Relaxed surfaces of Be2CuBS4 (I-4)

Miller indices refer to the conventional cell with roughly a = 4.8 Å, c = 9.8 Å. A slab's termination, or an adsorbate's site, needn't be the most stable one. Unless it was free, the lattice is the bulk crystal's, which may come from another functional.

A (102) slab (6 B, 12 Be, 6 Cu and 24 S atoms), relaxed in r2SCAN+rVV10 with the first 16 atoms held:
48
Lattice="4.8296 0 0 0 13.7137 0 0 0 22.9525" pbc="T T F"
S 3.644 1.902 10.546
S 3.759 5.089 10.529
S 3.485 11.976 10.498
Cu 0 0.027 10.578
B 0 3.455 10.578
Be 0 6.884 10.578
Be 0 10.312 10.578
S 3.601 8.567 10.74
S 1.071 3.418 12.212
S 1.344 10.245 12.243
Be 2.415 1.754 12.292
Cu 2.415 5.183 12.292
S 1.229 7.058 12.26
B 2.415 8.611 12.292
Be 2.415 12.04 12.292
S 1.186 0.009 12.454
S 3.877 8.518 6.83
S 3.548 1.594 6.984
S 3.495 5.481 7.049
S 3.457 11.937 7.261
Cu 4.432 3.545 7.44
B 4.444 6.949 7.593
Be 4.549 10.262 7.584
Be 4.522 13.698 7.606
Be 2.511 1.744 8.747
Cu 2.582 8.582 8.697
Be 2.399 5.117 8.826
S 1.068 6.885 8.79
S 1.357 13.643 8.813
S 1.253 10.407 8.872
B 2.38 12.011 8.869
S 1.186 3.417 8.995
S 3.524 8.617 13.895
B 4.817 0.037 14.048
S 3.743 1.672 13.976
Be 4.794 6.96 13.989
S 3.667 12.15 13.975
Be 0.021 3.417 14.059
S 3.635 5.192 14.159
Cu 0.204 10.337 14.225
B 2.107 5.272 15.172
Be 2.105 8.673 15.333
Be 2.06 12.015 15.345
Cu 2.085 1.784 15.392
S 1.24 6.842 15.702
S 0.897 13.662 15.711
S 1.25 3.77 15.751
S 1.397 10.303 16.154

A (110) slab (6 B, 12 Be, 6 Cu and 24 S atoms), relaxed in r2SCAN+rVV10:
48
Lattice="6.8301 0 0 0 9.7347 0 0 0 24.3852" pbc="T T F"
S 1.837 1.366 6.826
S 5.688 6.227 6.86
B 6.312 4.978 7.766
Be 1.854 9.52 7.892
Be 1.928 2.29 8.546
S 0.037 3.682 8.737
Be 5.191 7.278 8.711
S 3.584 8.59 8.653
S 3.248 3.862 8.789
S 6.789 8.682 8.843
Cu 4.975 2.562 9.005
Cu 1.774 7.466 9.108
S 1.638 1.105 10.352
B 3.383 4.778 10.442
S 4.993 5.972 10.371
S 5.247 1.06 10.535
Be 3.443 9.626 10.487
B 0.047 9.701 10.459
Be 6.766 4.859 10.594
S 1.777 5.907 10.593
S 3.497 3.696 12.063
S 0.095 8.567 12.061
Cu 1.705 2.385 12.193
Be 5.116 2.385 12.172
Be 1.715 7.252 12.213
Cu 5.125 7.252 12.192
S 6.736 3.7 12.324
S 3.334 8.563 12.322
S 5.053 1.04 13.792
Be 0.065 9.727 13.791
Be 3.387 4.759 13.898
B 6.783 4.833 13.926
S 1.583 5.928 13.85
B 3.447 9.645 13.944
S 1.838 1.104 14.014
S 5.192 5.972 14.033
Cu 5.056 2.599 15.277
Cu 1.855 7.43 15.38
S 0.041 3.815 15.542
S 6.793 8.55 15.648
S 3.582 8.73 15.596
Be 1.639 2.41 15.674
S 3.246 3.723 15.733
Be 4.902 7.158 15.839
Be 4.976 4.652 16.493
B 0.518 0.11 16.62
S 1.142 1.36 17.525
S 4.993 6.233 17.56

A (103) slab (4 B, 8 Be, 4 Cu and 16 S atoms), relaxed in r2SCAN+rVV10 with the first 12 atoms held:
32
Lattice="4.8296 0 0 -2.4148 8.7277 0 0 0 24.577" pbc="T T F"
S 1.344 5.036 10.372
Be 2.415 6.786 10.773
S 1.186 8.405 11.263
Be 0 1.42 11.447
S 3.485 3.067 11.695
Cu 0 4.782 12.12
S -1.186 6.627 12.457
B 0 8.143 12.794
S 1.344 1.028 13.066
Be 2.415 2.777 13.467
S 1.186 4.396 13.956
Be 2.415 6.139 14.14
S 1.126 6.019 7.09
S 3.881 0.371 7.436
B 1.997 7.38 7.856
Be -0.26 1.956 8.467
S 3.497 3.68 8.482
Be -0.025 5.383 8.664
S -1.347 7.124 9.038
Cu 2.554 0.102 9.254
S 1.268 1.877 9.795
B 2.418 3.465 10.06
S 1.14 7.825 14.382
Cu 0.219 0.744 15.031
S 3.65 2.572 15.153
B -0.007 4.121 15.495
S -1.059 5.801 15.778
Be -0.224 7.679 15.84
Be 2.024 2.156 16.461
S 1.391 0.334 16.957
Cu 2.32 5.05 17.101
S 0.762 3.641 17.2

A (101) slab (3 B, 6 Be, 3 Cu and 12 S atoms), relaxed in r2SCAN+rVV10 with the first 8 atoms held:
24
Lattice="4.8296 0 0 -2.4148 5.4335 0 0 0 26.4969" pbc="T T F"
Cu 2.415 4.394 11.396
S 1.071 2.694 11.877
Be 2.415 1.141 12.478
S -1.229 4.969 13.182
Be 0 3.321 13.56
S 3.759 1.602 14.079
B 0 0.067 14.641
S 1.229 4.017 15.1
S 1.005 4.691 7.37
Cu -0.055 0.832 7.507
Be 2.161 3.531 8.559
S 1.236 1.735 8.883
Be 2.542 0.032 9.129
S -1.02 3.784 9.745
B -0.008 2.204 10.363
S 3.645 0.736 10.757
Cu 2.404 2.238 15.729
S 1.037 0.542 16.191
Be -0.022 4.468 16.855
S -1.159 2.81 17.48
Be -0.007 1.07 17.997
B 2.1 3.13 18.432
S 1.263 4.802 18.484
S 1.406 1.741 19.314
